Relaxed surfaces of FeNb3S6 (P6322)

Miller indices refer to the conventional cell with roughly a = 5.8 Å, c = 12.2 Å. A slab's termination, or an adsorbate's site, needn't be the most stable one. Unless it was free, the lattice is the bulk crystal's, which may come from another functional.

A (0001) slab (4 Fe, 12 Nb and 24 S atoms, net moment 0.3 μB), relaxed in r2SCAN:
40
Lattice="5.8058 0 0 0 10.0528 0 0 0 27.0225" pbc="T T F"
Fe 2.882 8.386 7.77
S 1.923 0.028 8.894
S 4.85 1.688 8.896
S 1.944 3.362 8.908
S 4.84 5.027 8.9
S 1.917 6.678 8.892
S 4.87 8.408 8.881
Nb 2.933 1.708 10.44
Nb 5.778 6.703 10.448
Nb 5.786 0.026 10.475
Nb 0.005 3.354 10.46
Nb 2.929 5.016 10.462
Nb 2.899 8.383 10.51
S 1.933 0.029 12.015
S 4.85 1.693 12.034
S 1.936 3.364 12.022
S 4.846 5.03 12.026
S 1.928 6.686 12.01
S 4.839 8.395 12.029
Fe 2.904 1.685 13.513
Fe 5.804 6.705 13.513
S 3.884 0.017 15.012
S 0.955 1.691 14.993
S 3.861 3.35 15.003
S 0.968 5.016 14.991
S 3.868 6.689 15.008
S 0.962 8.376 14.992
Nb 0.029 0.01 16.546
Nb 2.901 8.378 16.517
Nb 2.868 1.695 16.583
Nb 5.795 3.359 16.561
Nb 2.878 5.015 16.56
Nb 0.02 6.687 16.576
S 3.899 0.023 18.129
S 0.952 1.683 18.122
S 3.858 3.356 18.113
S 0.968 5.019 18.124
S 3.883 6.675 18.137
S 0.922 8.382 18.147
Fe 2.928 8.383 19.241

A (0001) slab (4 Fe, 12 Nb and 24 S atoms), relaxed in r2SCAN with the first 20 atoms held:
40
Lattice="5.8058 0 0 0 10.0528 0 0 0 25.5247" pbc="T T F"
S 1.939 0.013 10.512
S 4.839 1.67 10.513
S 1.939 3.361 10.515
S 4.842 5.04 10.512
S 1.936 6.696 10.513
S 4.842 8.388 10.515
Fe 2.906 1.682 12.012
Fe 0.003 6.708 12.012
S 3.879 0.01 13.512
S 0.964 1.681 13.514
S 3.857 3.351 13.512
S 0.976 5.036 13.512
S 3.867 6.708 13.514
S 0.954 8.377 13.512
Nb 5.8 3.364 15.048
Nb 2.897 8.39 15.048
Nb 0 0.008 15.074
Nb 2.897 1.679 15.099
Nb 2.903 5.035 15.074
Nb 5.8 6.706 15.099
S 1.936 0 7.404
S 4.853 1.678 7.4
S 1.928 3.357 7.403
S 4.839 5.026 7.404
S 1.951 6.704 7.4
S 4.831 8.383 7.403
Nb 2.913 1.683 8.922
Nb 2.902 5.023 8.95
Nb 0.01 6.71 8.922
Nb 5.805 10.049 8.95
Nb 5.801 3.358 8.956
Nb 2.898 8.384 8.956
S 3.916 0.053 16.675
S 0.968 1.66 16.667
S 3.814 3.351 16.67
S 1.013 5.079 16.675
S 3.871 6.686 16.667
S 0.911 8.378 16.67
Fe 5.799 3.368 17.743
Fe 2.896 8.394 17.743
